Relaxed crystal structures

NaHg2O2I (P6222), relaxed in r2SCAN+rVV10:
{"group": "P6_222", "cell": {"a": 6.656, "c": 9.928}, "sites": [["Na", "3a", 0, 0, 0], ["Hg", "6f", 0.5, 0, 0.1658], ["O", "6j", 0.1485, 0.297, 0.5], ["I", "3d", 0.5, 0, 0.5]]}

CsPrHgSe3 (Cmcm), relaxed in r2SCAN+rVV10:
{"group": "Cmcm", "cell": {"a": 4.367, "b": 15.758, "c": 11.336}, "sites": [["Cs", "4c", 0, 0.2569, 0.25], ["Pr", "4a", 0, 0, 0], ["Hg", "4c", 0, 0.5458, 0.25], ["Se", "4c", 0, 0.9376, 0.25], ["Se", "8f", 0, 0.3733, 0.549]]}

KYHgSe3 (Cmcm), relaxed in r2SCAN+rVV10:
{"group": "Cmcm", "cell": {"a": 4.201, "b": 14.553, "c": 10.999}, "sites": [["K", "4c", 0, 0.2517, 0.25], ["Y", "4a", 0, 0, 0], ["Hg", "4c", 0, 0.5457, 0.25], ["Se", "4c", 0, 0.9271, 0.25], ["Se", "8f", 0, 0.3671, 0.5449]]}

BaHgO2 (R-3m), relaxed in r2SCAN+rVV10:
{"group": "R-3m", "cell": {"a": 4.087, "c": 19.396}, "sites": [["Ba", "3a", 0, 0, 0], ["Hg", "3b", 0, 0, 0.5], ["O", "6c", 0, 0, 0.3989]]}
